Relaxed point defects in SiC (P3m1)

Each is one defect in a periodic cell, named by the atoms that it adds and removes. Nearby atoms may have rearranged, and its site needn't be the most stable one. Unless it was free, the lattice is the bulk crystal's, which may come from another functional.

B in place of one Si atom (BC90Si89, charge +1), loosely relaxed in r2SCAN:
180
Lattice="9.2341 0 0 4.6171 7.997 0 0 0 25.182" pbc="T T T"
Si 9.216 0.019 0.035
Si 7.701 2.645 0.034
Si 10.736 2.647 0.031
Si 4.604 2.658 0.004
Si 6.145 5.326 0.006
Si 12.297 5.328 0.003
C 3.083 0.002 1.881
C 6.161 0.006 1.88
C 9.243 0.127 1.928
C 7.809 2.613 1.929
C 10.712 2.634 1.916
C 4.626 2.67 1.889
C 3.082 5.339 1.889
C 6.163 5.337 1.891
C 9.237 5.341 1.881
Si 3.043 1.766 2.526
Si 6.184 1.77 2.524
Si 4.617 4.445 2.521
Si 7.71 4.417 2.524
Si 10.746 4.421 2.523
Si 6.137 7.136 2.526
Si 9.229 7.109 2.523
Si 12.318 7.135 2.523
B 9.171 1.743 2.553
C 9.244 1.783 4.274
C 3.093 1.783 4.41
C 6.173 1.786 4.406
C 4.632 4.453 4.41
C 7.712 4.458 4.41
C 10.785 4.456 4.408
C 6.176 7.118 4.411
C 9.252 7.12 4.41
C 12.326 7.12 4.405
Si 0.022 0.033 5.003
Si 3.094 0.01 5.039
Si 6.175 0.013 5.038
Si 4.633 2.678 5.035
Si 7.734 2.672 5.004
Si 10.768 2.667 5.003
Si 3.094 5.341 5.035
Si 6.174 5.343 5.034
Si 9.25 5.342 5.038
C 0.011 0.013 6.901
C 3.09 0.004 6.921
C 6.168 0.005 6.919
C 1.542 2.666 6.9
C 4.628 2.669 6.916
C 7.713 2.667 6.901
C 3.088 5.338 6.916
C 6.168 5.337 6.916
C 9.245 5.338 6.92
Si 1.546 0.892 7.549
Si 7.707 0.894 7.548
Si 3.083 3.557 7.546
Si 6.169 3.558 7.546
Si 9.242 3.558 7.55
Si 4.627 6.227 7.546
Si 4.627 0.892 7.555
Si 7.704 6.223 7.556
Si 10.782 6.224 7.556
C 1.543 0.888 9.442
C 4.62 0.887 9.445
C 7.699 0.888 9.442
C 3.079 3.552 9.439
C 6.161 3.552 9.44
C 9.238 3.553 9.443
C 4.62 6.221 9.44
C 7.698 6.22 9.445
C 10.776 6.22 9.446
Si 0.005 0.002 10.071
Si 3.083 0.001 10.073
Si 6.162 0.002 10.072
Si 1.543 2.666 10.072
Si 4.622 2.666 10.069
Si 7.701 2.666 10.071
Si 3.083 5.333 10.069
Si 6.162 5.333 10.069
Si 9.239 5.332 10.072
C 0.005 0.003 11.957
C 3.083 0.003 11.958
C 6.161 0.003 11.958
C 1.544 2.669 11.958
C 4.622 2.669 11.956
C 7.7 2.669 11.957
C 3.083 5.334 11.956
C 6.16 5.334 11.956
C 9.239 5.334 11.958
Si 3.084 1.782 12.593
Si 6.162 1.782 12.592
Si 9.24 1.782 12.593
Si 4.623 4.448 12.592
Si 7.701 4.448 12.592
Si 10.779 4.447 12.593
Si 6.162 7.113 12.592
Si 9.24 7.113 12.592
Si 12.318 7.113 12.591
C 3.083 1.783 14.487
C 6.161 1.784 14.486
C 9.239 1.783 14.487
C 4.622 4.449 14.486
C 7.7 4.449 14.486
C 10.779 4.449 14.487
C 6.161 7.115 14.486
C 9.239 7.115 14.486
C 12.318 7.115 14.486
Si 0.003 0.004 15.113
Si 3.081 0.004 15.113
Si 6.159 0.004 15.112
Si 1.542 2.67 15.113
Si 4.62 2.671 15.113
Si 7.698 2.67 15.113
Si 3.081 5.336 15.113
Si 6.159 5.336 15.113
Si 9.237 5.336 15.112
C 3.072 0 17.003
C 6.15 0 17.002
C 9.228 -0.001 17.003
C 4.611 2.666 17.003
C 7.688 2.666 17.003
C 10.768 2.666 17.003
C 6.15 5.331 17.002
C 9.228 5.332 17.002
C 12.306 5.332 17.003
Si 1.53 0.886 17.627
Si 4.608 0.886 17.628
Si 7.685 0.886 17.627
Si 3.069 3.552 17.628
Si 6.146 3.552 17.628
Si 9.224 3.552 17.626
Si 4.608 6.216 17.628
Si 7.685 6.217 17.627
Si 10.764 6.218 17.627
C 1.524 0.883 19.518
C 4.602 0.883 19.519
C 7.681 0.883 19.518
C 3.063 3.549 19.521
C 6.14 3.549 19.52
C 9.219 3.549 19.517
C 4.602 6.214 19.521
C 7.68 6.214 19.518
C 10.759 6.214 19.519
Si 3.06 1.769 20.148
Si 6.139 1.77 20.147
Si 9.216 1.769 20.146
Si 7.677 4.435 20.146
Si 10.754 4.435 20.147
Si 6.138 7.1 20.148
Si 9.216 7.1 20.146
Si 12.295 7.101 20.147
Si 4.599 4.435 20.153
C 3.056 1.766 22.047
C 6.136 1.767 22.045
C 9.213 1.766 22.043
C 7.673 4.431 22.045
C 10.752 4.432 22.046
C 6.134 7.098 22.046
C 9.213 7.098 22.044
C 12.292 7.098 22.046
C 4.596 4.433 22.059
Si 1.516 0.879 22.668
Si 4.598 0.88 22.663
Si 7.677 0.88 22.666
Si 3.053 3.542 22.674
Si 6.14 3.542 22.676
Si 9.213 3.543 22.666
Si 4.597 6.216 22.678
Si 7.675 6.21 22.664
Si 10.754 6.211 22.663
C 1.526 0.884 24.557
C 4.605 0.883 24.555
C 7.683 0.885 24.554
C 3.06 3.546 24.573
C 6.154 3.544 24.575
C 9.222 3.55 24.555
C 4.606 6.227 24.576
C 7.682 6.216 24.554
C 10.76 6.215 24.554
Si 9.22 5.325 25.178
Si 7.681 7.993 25.178
Si 10.763 7.993 25.175

B in place of one Si atom (BC90Si89, atomic moments summing to 0.6 μB), loosely relaxed in r2SCAN:
180
Lattice="9.2341 0 0 4.6171 7.997 0 0 0 25.182" pbc="T T T"
Si 9.227 0.02 0.036
Si 7.708 2.648 0.034
Si 10.745 2.648 0.034
Si 4.611 2.659 0.003
Si 6.151 5.327 0.005
Si 12.305 5.327 0.004
C 3.084 0.001 1.879
C 6.16 0.003 1.878
C 9.24 0.119 1.926
C 7.8 2.614 1.923
C 10.69 2.619 1.921
C 4.621 2.665 1.887
C 3.08 5.335 1.888
C 6.161 5.334 1.889
C 9.237 5.336 1.88
Si 3.042 1.77 2.519
Si 6.191 1.773 2.518
B 9.213 1.758 2.533
Si 4.618 4.443 2.516
Si 7.712 4.415 2.517
Si 10.751 4.415 2.518
Si 6.141 7.137 2.518
Si 9.234 7.107 2.516
Si 12.326 7.139 2.518
C 9.243 1.781 4.279
C 3.089 1.781 4.406
C 6.168 1.783 4.404
C 4.628 4.451 4.406
C 7.707 4.454 4.406
C 10.781 4.453 4.406
C 6.171 7.115 4.407
C 9.246 7.117 4.406
C 12.322 7.117 4.405
Si 3.088 0.007 5.031
Si 6.169 0.009 5.03
Si 9.249 0.034 4.996
Si 4.628 2.673 5.027
Si 7.731 2.664 4.995
Si 10.761 2.661 4.996
Si 3.088 5.339 5.027
Si 6.169 5.339 5.027
Si 9.244 5.338 5.03
C 0.006 0.011 6.9
C 3.085 0.003 6.917
C 6.162 0.004 6.916
C 1.538 2.665 6.898
C 4.623 2.668 6.912
C 7.708 2.665 6.898
C 3.082 5.336 6.913
C 6.163 5.335 6.914
C 9.24 5.336 6.917
Si 1.54 0.891 7.541
Si 4.621 0.89 7.547
Si 7.702 0.892 7.541
Si 3.078 3.555 7.538
Si 6.164 3.555 7.538
Si 9.238 3.554 7.542
Si 4.621 6.226 7.538
Si 7.699 6.222 7.548
Si 10.776 6.222 7.548
C 1.538 0.887 9.438
C 4.616 0.886 9.441
C 7.695 0.887 9.439
C 3.075 3.552 9.436
C 6.157 3.552 9.436
C 9.234 3.552 9.439
C 4.616 6.22 9.436
C 7.694 6.218 9.442
C 10.772 6.218 9.442
Si 0.002 0.001 10.063
Si 3.079 0.001 10.064
Si 6.159 0.001 10.064
Si 1.54 2.665 10.063
Si 4.619 2.666 10.06
Si 7.698 2.666 10.063
Si 3.08 5.332 10.062
Si 6.158 5.332 10.062
Si 9.236 5.332 10.064
C 0.003 0.002 11.953
C 3.082 0.003 11.953
C 6.16 0.002 11.953
C 1.543 2.669 11.953
C 4.62 2.669 11.95
C 7.699 2.668 11.953
C 3.082 5.333 11.952
C 6.159 5.333 11.952
C 9.238 5.333 11.953
Si 3.084 1.782 12.585
Si 6.161 1.782 12.585
Si 9.24 1.781 12.585
Si 4.623 4.447 12.585
Si 7.701 4.447 12.586
Si 10.779 4.447 12.586
Si 6.162 7.113 12.585
Si 9.24 7.113 12.586
Si 12.318 7.113 12.585
C 3.086 1.784 14.482
C 6.164 1.784 14.481
C 9.242 1.783 14.482
C 4.625 4.449 14.482
C 7.702 4.449 14.482
C 10.781 4.45 14.483
C 6.164 7.114 14.482
C 9.242 7.115 14.482
C 12.32 7.114 14.482
Si 0.004 0.003 15.108
Si 3.083 0.004 15.107
Si 6.161 0.004 15.107
Si 1.544 2.67 15.108
Si 4.622 2.67 15.108
Si 7.699 2.67 15.108
Si 3.083 5.335 15.109
Si 6.161 5.335 15.108
Si 9.238 5.335 15.108
C 0 0 16.998
C 3.078 0 16.997
C 6.156 0 16.997
C 1.539 2.666 16.998
C 4.618 2.666 16.998
C 7.695 2.666 16.998
C 3.078 5.331 16.999
C 6.156 5.331 16.999
C 9.234 5.331 16.998
Si 1.536 0.886 17.624
Si 4.614 0.886 17.625
Si 7.692 0.886 17.625
Si 3.076 3.552 17.625
Si 6.153 3.552 17.626
Si 9.231 3.552 17.625
Si 4.615 6.217 17.626
Si 7.692 6.217 17.625
Si 10.77 6.218 17.625
C 1.532 0.882 19.514
C 4.61 0.883 19.514
C 7.689 0.882 19.514
C 3.072 3.549 19.516
C 6.148 3.549 19.517
C 9.228 3.549 19.514
C 4.61 6.213 19.516
C 7.688 6.214 19.514
C 10.767 6.214 19.515
Si 3.068 1.769 20.147
Si 6.147 1.769 20.147
Si 9.225 1.769 20.147
Si 7.686 4.434 20.147
Si 10.764 4.434 20.148
Si 6.146 7.1 20.148
Si 9.225 7.1 20.145
Si 12.304 7.101 20.149
Si 4.607 4.435 20.154
C 3.064 1.766 22.042
C 6.144 1.766 22.042
C 9.221 1.766 22.041
C 7.682 4.431 22.043
C 10.76 4.431 22.043
C 6.142 7.098 22.044
C 9.221 7.097 22.039
C 12.3 7.098 22.044
C 4.604 4.432 22.056
Si 1.526 0.88 22.67
Si 4.606 0.88 22.664
Si 7.686 0.881 22.67
Si 3.063 3.542 22.677
Si 6.15 3.542 22.678
Si 9.223 3.543 22.67
Si 4.606 6.216 22.68
Si 7.684 6.21 22.665
Si 10.762 6.211 22.665
C 1.532 0.883 24.554
C 4.61 0.883 24.551
C 7.688 0.883 24.553
C 3.063 3.544 24.571
C 6.158 3.543 24.571
C 9.227 3.549 24.554
C 4.61 6.225 24.573
C 7.687 6.214 24.552
C 10.766 6.214 24.552
Si 9.228 5.326 25.178
Si 7.688 7.993 25.177
Si 10.769 7.994 25.175

B in place of one Si atom (BC90Si89, charge -1), loosely relaxed in r2SCAN:
180
Lattice="9.2341 0 0 4.6171 7.997 0 0 0 25.182" pbc="T T T"
C 0.007 0.005 1.865
C 3.073 0.006 1.866
C 6.157 0.003 1.88
C 1.541 2.661 1.866
C 4.619 2.668 1.882
C 7.697 2.668 1.882
C 3.08 5.333 1.88
C 6.157 5.334 1.882
C 9.235 5.333 1.88
Si 3.079 1.78 2.497
Si 6.16 1.781 2.503
Si 9.241 1.779 2.496
Si 4.621 4.447 2.503
Si 7.699 4.448 2.502
Si 10.777 4.442 2.494
Si 6.16 7.117 2.496
Si 9.233 7.116 2.494
Si 12.321 7.115 2.493
C 3.084 1.784 4.403
C 6.163 1.784 4.405
C 9.241 1.784 4.403
C 4.624 4.45 4.406
C 7.701 4.45 4.405
C 10.78 4.448 4.401
C 6.163 7.116 4.403
C 9.239 7.116 4.401
C 12.32 7.116 4.401
Si 0.004 0.005 5.021
Si 3.081 0.005 5.021
Si 6.16 0.004 5.02
Si 1.543 2.669 5.021
Si 4.62 2.669 5.022
Si 7.7 2.67 5.022
Si 3.082 5.336 5.019
Si 6.16 5.337 5.022
Si 9.238 5.336 5.019
C 0.001 0.002 6.917
C 3.079 0.002 6.917
C 6.157 0.001 6.916
C 1.54 2.668 6.917
C 4.618 2.667 6.917
C 7.696 2.668 6.917
C 3.079 5.333 6.916
C 6.157 5.333 6.917
C 9.236 5.333 6.916
Si 1.538 0.888 7.547
Si 4.616 0.888 7.547
Si 7.694 0.888 7.547
Si 3.076 3.554 7.547
Si 6.155 3.554 7.547
Si 9.233 3.554 7.547
Si 4.615 6.219 7.547
Si 7.694 6.219 7.547
Si 10.772 6.219 7.547
C 1.534 0.885 9.446
C 4.612 0.885 9.446
C 7.69 0.885 9.446
C 3.073 3.551 9.446
C 6.151 3.551 9.445
C 9.229 3.551 9.446
C 4.612 6.216 9.446
C 7.69 6.216 9.446
C 10.769 6.217 9.446
Si 6.154 -0.001 10.071
Si 4.616 2.665 10.07
Si 7.693 2.665 10.07
Si 10.771 2.665 10.071
Si 6.154 5.33 10.07
Si 9.233 5.331 10.07
Si 12.311 5.331 10.07
Si 7.694 7.996 10.071
Si 13.849 7.996 10.071
C 0.001 0.002 11.959
C 3.08 0.002 11.959
C 6.158 0.002 11.96
C 1.541 2.668 11.959
C 4.619 2.668 11.959
C 7.697 2.667 11.959
C 3.08 5.333 11.959
C 6.158 5.333 11.959
C 9.236 5.333 11.959
Si 3.082 1.781 12.596
Si 6.16 1.781 12.596
Si 9.238 1.781 12.596
Si 4.621 4.447 12.596
Si 7.699 4.447 12.595
Si 10.777 4.447 12.596
Si 6.16 7.113 12.596
Si 9.239 7.113 12.597
Si 12.316 7.113 12.596
C 3.086 1.784 14.488
C 6.164 1.785 14.489
C 9.243 1.785 14.488
C 7.703 4.45 14.488
C 4.626 4.45 14.489
C 10.781 4.451 14.489
C 6.164 7.116 14.488
C 9.243 7.116 14.49
C 12.32 7.116 14.49
Si 0.005 0.005 15.122
Si 3.084 0.004 15.122
Si 6.161 0.005 15.124
Si 1.544 2.671 15.122
Si 4.622 2.67 15.122
Si 7.701 2.67 15.122
Si 3.084 5.336 15.123
Si 6.162 5.337 15.122
Si 9.239 5.336 15.124
C 0.002 0.002 17.004
C 3.081 0.002 17.004
C 6.159 0.003 17.009
C 1.542 2.669 17.003
C 4.619 2.668 17.005
C 7.699 2.668 17.005
C 3.082 5.333 17.008
C 6.159 5.334 17.005
C 9.236 5.333 17.009
Si 1.539 0.889 17.639
Si 4.614 0.89 17.646
Si 7.698 0.89 17.646
Si 3.078 3.551 17.646
Si 6.156 3.554 17.638
Si 9.235 3.551 17.646
Si 4.62 6.222 17.646
Si 7.692 6.222 17.646
Si 10.773 6.219 17.642
C 1.536 0.886 19.505
C 4.609 0.888 19.527
C 7.697 0.887 19.528
C 3.075 3.546 19.528
C 9.232 3.545 19.527
C 6.153 3.551 19.516
C 4.618 6.221 19.527
C 7.688 6.221 19.527
C 10.769 6.217 19.521
Si 3.05 1.759 20.194
Si 6.15 1.772 20.159
Si 9.252 1.758 20.193
Si 4.612 4.438 20.159
Si 7.69 4.438 20.159
Si 10.768 4.436 20.16
Si 6.15 7.131 20.193
Si 9.227 7.104 20.16
Si 12.307 7.104 20.16
C 6.148 1.768 22.045
C 4.607 4.436 22.045
C 7.688 4.435 22.045
C 10.764 4.437 22.045
C 9.226 7.1 22.046
C 12.3 7.098 22.045
C 2.974 1.715 22.084
C 9.323 1.709 22.084
C 6.144 7.214 22.082
B 1.533 0.889 22.674
Si 4.573 0.888 22.661
Si 7.727 0.885 22.661
Si 3.056 3.514 22.661
Si 6.15 3.55 22.661
Si 9.243 3.513 22.66
Si 4.632 6.247 22.66
Si 7.664 6.247 22.66
Si 10.765 6.214 22.664
C 1.535 0.886 24.432
C 4.614 0.886 24.552
C 7.69 0.886 24.552
C 3.075 3.552 24.552
C 6.152 3.552 24.554
C 9.23 3.552 24.552
C 4.612 6.216 24.552
C 7.691 6.217 24.552
C 10.768 6.217 24.554
Si 0.024 0.015 25.13
Si 3.05 0.016 25.131
Si 1.538 2.635 25.131
Si 6.154 0.002 25.164
Si 4.614 2.664 25.166
Si 7.696 2.664 25.166
Si 3.078 5.33 25.164
Si 6.155 5.334 25.166
Si 9.23 5.329 25.164

Rh in place of one Si atom (C90RhSi89, charge -1, atomic moments summing to 1.2 μB), relaxed in r2SCAN:
180
Lattice="9.2341 0 0 4.6171 7.997 0 0 0 25.182" pbc="T T T"
Si 3.077 0.002 0.002
Si 6.165 0.007 0.003
Si 6.153 5.33 0
Si 9.235 5.332 0.003
C 1.64 2.732 1.809
C 7.592 2.775 1.831
C 4.653 7.846 1.832
C 6.169 0.009 1.892
C 4.618 2.674 1.878
C 3.083 5.33 1.879
C 6.162 5.336 1.887
C 9.235 5.344 1.889
C 7.703 7.995 1.889
Si 3.082 1.773 2.516
Si 6.163 1.794 2.52
Rh 9.237 1.782 2.483
Si 4.629 4.454 2.512
Si 7.691 4.458 2.518
Si 10.772 4.454 2.515
Si 6.162 7.099 2.518
Si 9.246 7.119 2.516
Si 12.33 7.105 2.519
C 3.078 1.785 4.413
C 6.161 1.788 4.418
C 4.622 4.449 4.414
C 10.778 4.446 4.413
C 7.697 4.452 4.42
C 6.162 7.111 4.42
C 9.242 7.116 4.416
C 12.322 7.112 4.418
C 9.229 1.778 4.581
Si 3.076 0.004 5.03
Si 6.164 0.006 5.03
Si 4.616 2.668 5.029
Si 10.762 2.663 5.045
Si 3.079 5.333 5.029
Si 6.159 5.335 5.035
Si 9.234 5.33 5.03
Si 0.005 0.006 5.052
Si 7.702 2.671 5.051
C 3.077 0 6.927
C 6.156 0 6.928
C 1.547 2.671 6.948
C 4.614 2.667 6.928
C 3.077 5.329 6.929
C 6.152 5.329 6.933
C 9.233 5.331 6.928
C 7.679 2.674 6.953
C 4.616 7.98 6.955
Si 1.533 0.886 7.555
Si 4.613 0.887 7.551
Si 7.693 0.887 7.556
Si 9.229 3.549 7.555
Si 3.076 3.553 7.561
Si 6.147 3.553 7.563
Si 4.613 6.211 7.564
Si 7.69 6.217 7.551
Si 10.77 6.217 7.551
C 1.533 0.882 9.457
C 4.611 0.883 9.453
C 7.688 0.882 9.458
C 3.073 3.549 9.46
C 6.145 3.55 9.462
C 9.227 3.549 9.457
C 4.609 6.209 9.463
C 7.688 6.213 9.453
C 10.767 6.213 9.453
Si 4.613 2.663 10.075
Si 7.69 2.663 10.071
Si 10.77 2.663 10.071
Si 6.152 5.327 10.075
Si 9.23 5.328 10.071
Si 12.308 5.327 10.075
Si 7.692 7.993 10.069
Si 10.77 7.993 10.07
Si 13.847 7.992 10.071
C 0 -0.001 11.963
C 3.079 -0.001 11.962
C 1.539 2.665 11.963
C 4.617 2.664 11.965
C 7.695 2.665 11.964
C 3.077 5.331 11.966
C 6.157 5.331 11.966
C 9.234 5.331 11.963
C 10.773 7.996 11.962
Si 3.08 1.779 12.59
Si 6.159 1.779 12.591
Si 9.237 1.779 12.59
Si 4.62 4.445 12.591
Si 7.698 4.445 12.591
Si 10.775 4.444 12.591
Si 6.159 7.111 12.59
Si 9.237 7.111 12.59
Si 12.315 7.111 12.591
C 3.085 1.783 14.486
C 6.164 1.783 14.486
C 9.241 1.783 14.485
C 4.624 4.449 14.486
C 7.703 4.449 14.486
C 10.78 4.449 14.486
C 6.164 7.115 14.485
C 9.241 7.115 14.486
C 12.319 7.115 14.486
Si 0.005 0.004 15.108
Si 3.082 0.004 15.109
Si 6.161 0.004 15.109
Si 1.543 2.669 15.109
Si 4.621 2.669 15.109
Si 7.7 2.669 15.109
Si 3.082 5.336 15.109
Si 6.161 5.336 15.109
Si 9.239 5.335 15.11
C 0.003 0.004 16.994
C 3.081 0.003 16.995
C 6.159 0.003 16.996
C 1.541 2.668 16.995
C 4.62 2.668 16.995
C 7.698 2.668 16.994
C 3.08 5.334 16.995
C 6.159 5.334 16.995
C 9.237 5.334 16.996
Si 1.539 0.889 17.624
Si 4.617 0.889 17.624
Si 7.695 0.89 17.624
Si 3.077 3.554 17.622
Si 6.157 3.554 17.622
Si 9.234 3.555 17.624
Si 4.617 6.222 17.621
Si 7.695 6.221 17.624
Si 10.773 6.221 17.624
C 1.536 0.888 19.507
C 4.615 0.887 19.507
C 7.693 0.888 19.507
C 3.074 3.552 19.503
C 6.155 3.552 19.503
C 9.231 3.553 19.507
C 4.614 6.221 19.502
C 7.693 6.219 19.506
C 10.77 6.22 19.507
Si 3.074 1.774 20.143
Si 6.151 1.774 20.144
Si 9.229 1.774 20.146
Si 4.612 4.44 20.133
Si 7.689 4.44 20.143
Si 10.768 4.441 20.143
Si 6.151 7.105 20.143
Si 9.229 7.105 20.146
Si 12.307 7.106 20.144
C 3.072 1.771 22.029
C 6.149 1.77 22.031
C 9.228 1.772 22.033
C 4.609 4.438 22.008
C 7.686 4.439 22.028
C 10.766 4.439 22.029
C 6.149 7.102 22.028
C 9.226 7.103 22.036
C 12.304 7.104 22.031
Si 3.08 3.555 22.65
Si 1.537 0.883 22.663
Si 4.613 0.887 22.668
Si 7.691 0.886 22.669
Si 6.145 3.555 22.652
Si 9.229 3.555 22.661
Si 4.613 6.21 22.653
Si 7.689 6.216 22.668
Si 10.77 6.218 22.668
C 1.542 0.885 24.538
C 7.698 0.89 24.548
C 3.086 3.558 24.519
C 6.144 3.558 24.522
C 9.233 3.561 24.536
C 4.615 6.207 24.522
C 4.617 0.887 24.552
C 7.693 6.219 24.552
C 10.772 6.221 24.552
Si 1.542 2.67 25.152
Si 4.618 2.672 25.169
Si 7.695 2.678 25.172
Si 3.083 5.33 25.171
Si 4.626 7.991 25.176

Rh in place of one Si atom (C90RhSi89, charge +1), relaxed in r2SCAN:
180
Lattice="9.2341 0 0 4.6171 7.997 0 0 0 25.182" pbc="T T T"
Si -0.001 -0.001 0.004
Si 3.078 -0.001 0.004
Si 1.538 2.665 0.004
Si 4.616 2.665 0.003
Si 7.695 2.665 0.003
Si 6.156 5.331 0.003
Si 9.234 5.331 0.004
Si 12.311 5.331 0.003
Si 10.773 7.996 0.003
C 0.002 0.001 1.886
C 3.08 0.001 1.886
C 6.158 0.002 1.885
C 1.541 2.668 1.886
C 4.619 2.667 1.885
C 7.697 2.667 1.885
C 3.08 5.333 1.885
C 6.158 5.333 1.885
C 9.236 5.333 1.885
Si 3.082 1.781 2.517
Si 6.161 1.781 2.517
Si 9.238 1.781 2.517
Si 4.622 4.446 2.517
Si 7.699 4.446 2.517
Si 10.777 4.447 2.517
Si 6.16 7.112 2.517
Si 9.239 7.112 2.518
Si 12.316 7.112 2.518
C 3.085 1.783 4.408
C 6.163 1.783 4.408
C 9.241 1.783 4.408
C 4.624 4.448 4.408
C 7.702 4.448 4.408
C 10.78 4.449 4.409
C 6.163 7.114 4.408
C 9.241 7.114 4.409
C 12.319 7.114 4.409
Si 0.004 0.003 5.029
Si 3.082 0.003 5.029
Si 6.16 0.003 5.029
Si 1.543 2.668 5.029
Si 4.621 2.668 5.029
Si 7.699 2.668 5.029
Si 3.082 5.334 5.029
Si 6.16 5.334 5.029
Si 9.238 5.334 5.029
C 0.001 0 6.917
C 3.079 0 6.917
C 6.157 0 6.917
C 1.54 2.666 6.917
C 4.618 2.666 6.917
C 7.696 2.666 6.916
C 3.079 5.332 6.917
C 6.157 5.331 6.916
C 9.235 5.332 6.917
Si 1.537 0.887 7.542
Si 4.615 0.887 7.542
Si 7.693 0.887 7.543
Si 3.077 3.552 7.542
Si 6.155 3.552 7.543
Si 9.232 3.552 7.542
Si 4.616 6.218 7.543
Si 7.693 6.218 7.542
Si 10.771 6.218 7.543
C 1.534 0.883 9.439
C 4.612 0.884 9.44
C 7.69 0.884 9.44
C 3.073 3.549 9.44
C 6.151 3.549 9.44
C 9.229 3.549 9.439
C 4.612 6.214 9.44
C 7.69 6.215 9.439
C 10.768 6.215 9.441
Si 1.537 2.663 10.052
Si 4.616 2.664 10.054
Si 7.693 2.664 10.054
Si 3.076 5.328 10.053
Si 6.154 5.328 10.054
Si 9.231 5.328 10.052
Si 4.615 7.995 10.052
Si 7.693 7.995 10.052
Si 10.771 7.995 10.053
C -0.001 -0.001 11.948
C 3.079 0 11.947
C 6.156 0.001 11.948
C 1.54 2.666 11.948
C 4.619 2.667 11.948
C 7.695 2.666 11.949
C 3.079 5.33 11.948
C 6.157 5.33 11.95
C 9.233 5.33 11.947
Si 3.084 1.781 12.564
Si 6.159 1.78 12.573
Si 9.235 1.781 12.565
Si 4.621 4.445 12.573
Si 7.698 4.445 12.574
Si 10.775 4.447 12.565
Si 6.159 7.109 12.565
Si 9.238 7.109 12.564
Si 12.313 7.109 12.563
C 3.089 1.786 14.468
C 6.164 1.784 14.478
C 9.24 1.784 14.47
C 4.625 4.449 14.478
C 7.702 4.449 14.478
C 10.779 4.457 14.47
C 6.163 7.113 14.47
C 9.247 7.109 14.469
C 12.311 7.109 14.465
Si 9.232 0 15.049
Si 3.086 0.005 15.053
Si 6.16 0.006 15.088
Si 1.546 2.671 15.055
Si 4.624 2.671 15.095
Si 7.698 2.671 15.095
Si 3.084 5.333 15.089
Si 6.161 5.334 15.095
Si 9.236 5.334 15.094
C 4.629 2.673 16.992
C 7.697 2.672 16.993
C 10.78 2.756 16.956
C 6.161 5.333 16.993
C 9.24 5.335 16.988
C 12.307 5.332 16.986
C 13.762 7.947 16.953
C 7.778 7.958 16.954
C 10.771 7.992 16.986
Rh 1.525 0.878 17.618
Si 4.639 0.914 17.639
Si 7.664 0.913 17.642
Si 3.11 3.561 17.637
Si 6.16 3.557 17.626
Si 9.212 3.572 17.63
Si 4.62 6.181 17.64
Si 7.701 6.191 17.631
Si 10.769 6.216 17.628
C 4.617 0.888 19.516
C 7.688 0.888 19.517
C 3.078 3.553 19.515
C 6.154 3.552 19.513
C 9.231 3.555 19.512
C 4.614 6.212 19.516
C 7.695 6.215 19.512
C 10.771 6.218 19.51
C 1.535 0.885 19.608
Si 3.099 1.787 20.169
Si 6.15 1.776 20.161
Si 9.201 1.79 20.168
Si 4.614 4.435 20.16
Si 7.689 4.438 20.157
Si 10.769 4.44 20.154
Si 6.152 7.069 20.168
Si 9.231 7.103 20.154
Si 12.305 7.103 20.154
C 6.147 1.77 22.045
C 4.609 4.435 22.044
C 7.687 4.435 22.042
C 10.765 4.435 22.041
C 9.226 7.101 22.041
C 12.305 7.102 22.04
C 3.071 1.771 22.053
C 9.224 1.772 22.052
C 6.148 7.098 22.052
Si 1.533 0.884 22.678
Si 4.615 0.882 22.678
Si 7.686 0.882 22.677
Si 6.151 3.549 22.677
Si 3.072 3.553 22.678
Si 9.229 3.554 22.677
Si 4.608 6.213 22.677
Si 7.694 6.213 22.677
Si 10.768 6.215 22.672
C 1.536 0.885 24.557
C 4.614 0.885 24.556
C 7.692 0.885 24.556
C 3.074 3.552 24.556
C 6.153 3.551 24.556
C 9.231 3.552 24.556
C 4.614 6.217 24.556
C 7.693 6.217 24.556
C 10.77 6.217 24.553
